Relaxed structures: KHI2

In KHI2, a fraction x of the K atoms was replaced by Rb. Every composition used one cell of 8 atoms with 2 of these sites, and the atoms and the lattice relaxed.

KHI2 (I4/mcm), relaxed in HSE06 (VASP):
{"group": "I4/mcm", "cell": {"a": 8.07, "c": 8.873}, "sites": [["H", "4d", 0, 0.5, 0], ["I", "8h", 0.1669, 0.3331, 0], ["K", "4a", 0, 0, 0.25]]}

KHI2 (I4/mcm), relaxed in PBEsol (GPAW):
{"group": "I4/mcm", "cell": {"a": 7.889, "c": 8.585}, "sites": [["H", "4d", 0, 0.5, 0], ["I", "8h", 0.1717, 0.3283, 0], ["K", "4a", 0, 0, 0.25]]}

KHI2 (I4/mcm), relaxed in AM05 (VASP):
{"group": "I4/mcm", "cell": {"a": 8.057, "c": 8.986}, "sites": [["H", "4d", 0, 0.5, 0], ["I", "8h", 0.1681, 0.3319, 0], ["K", "4a", 0, 0, 0.25]]}

KHI2 (I4/mcm), relaxed in r2SCAN-L (VASP):
{"group": "I4/mcm", "cell": {"a": 8.0, "c": 8.561}, "sites": [["H", "4d", 0, 0.5, 0], ["I", "8h", 0.1684, 0.3316, 0], ["K", "4a", 0, 0, 0.25]]}

KHI2 (I4/mcm), relaxed in PBEsol0 (VASP):
{"group": "I4/mcm", "cell": {"a": 7.906, "c": 8.592}, "sites": [["H", "4d", 0, 0.5, 0], ["I", "8h", 0.1697, 0.3303, 0], ["K", "4a", 0, 0, 0.25]]}

KHI2 (I4/mcm), relaxed in vdW-DF-cx (SIESTA):
{"group": "I4/mcm", "cell": {"a": 7.973, "c": 8.513}, "sites": [["H", "4d", 0, 0.5, 0], ["I", "8h", 0.1712, 0.3288, 0], ["K", "4a", 0, 0, 0.25]]}

RbKH2I4 (I422), relaxed in HSE06 (VASP):
{"group": "I422", "cell": {"a": 8.155, "c": 9.12}, "sites": [["H", "4d", 0, 0.5, 0.25], ["I", "8j", 0.1652, 0.3348, 0.75], ["K", "2a", 0, 0, 0], ["Rb", "2b", 0, 0, 0.5]]}

RbKH2I4 (I422), relaxed in PBEsol (GPAW):
{"group": "I422", "cell": {"a": 7.964, "c": 8.851}, "sites": [["H", "4d", 0, 0.5, 0.25], ["I", "8j", 0.1702, 0.3298, 0.75], ["K", "2a", 0, 0, 0], ["Rb", "2b", 0, 0, 0.5]]}

RbKH2I4 (I422), relaxed in AM05 (VASP):
{"group": "I422", "cell": {"a": 8.139, "c": 9.232}, "sites": [["H", "4d", 0, 0.5, 0.25], ["I", "8j", 0.1665, 0.3335, 0.75], ["K", "2a", 0, 0, 0], ["Rb", "2b", 0, 0, 0.5]]}

RbKH2I4 (I422), relaxed in r2SCAN-L (VASP):
{"group": "I422", "cell": {"a": 8.077, "c": 8.781}, "sites": [["H", "4d", 0, 0.5, 0.25], ["I", "8j", 0.1669, 0.3331, 0.75], ["K", "2a", 0, 0, 0], ["Rb", "2b", 0, 0, 0.5]]}

RbKH2I4 (I422), relaxed in PBEsol0 (VASP):
{"group": "I422", "cell": {"a": 7.975, "c": 8.837}, "sites": [["H", "4d", 0, 0.5, 0.25], ["I", "8j", 0.1683, 0.3317, 0.75], ["K", "2a", 0, 0, 0], ["Rb", "2b", 0, 0, 0.5]]}

RbKH2I4 (I422), relaxed in vdW-DF-cx (SIESTA):
{"group": "I422", "cell": {"a": 8.041, "c": 8.751}, "sites": [["H", "4d", 0, 0.5, 0.25], ["I", "8j", 0.1699, 0.3301, 0.75], ["K", "2a", 0, 0, 0], ["Rb", "2b", 0, 0, 0.5]]}

RbHI2 (I4/mcm), relaxed in HSE06 (VASP):
{"group": "I4/mcm", "cell": {"a": 8.226, "c": 9.342}, "sites": [["H", "4d", 0, 0.5, 0], ["I", "8h", 0.1639, 0.3361, 0], ["Rb", "4a", 0, 0, 0.25]]}

RbHI2 (I4/mcm), relaxed in PBEsol (GPAW):
{"group": "I4/mcm", "cell": {"a": 8.026, "c": 9.092}, "sites": [["H", "4d", 0, 0.5, 0], ["I", "8h", 0.1689, 0.3311, 0], ["Rb", "4a", 0, 0, 0.25]]}

RbHI2 (I4/mcm), relaxed in r2SCAN-L (VASP):
{"group": "I4/mcm", "cell": {"a": 8.143, "c": 8.987}, "sites": [["H", "4d", 0, 0.5, 0], ["I", "8h", 0.1656, 0.3344, 0], ["Rb", "4a", 0, 0, 0.25]]}

RbHI2 (I4/mcm), relaxed in vdW-DF-cx (SIESTA):
{"group": "I4/mcm", "cell": {"a": 8.096, "c": 8.958}, "sites": [["H", "4d", 0, 0.5, 0], ["I", "8h", 0.1687, 0.3313, 0], ["Rb", "4a", 0, 0, 0.25]]}
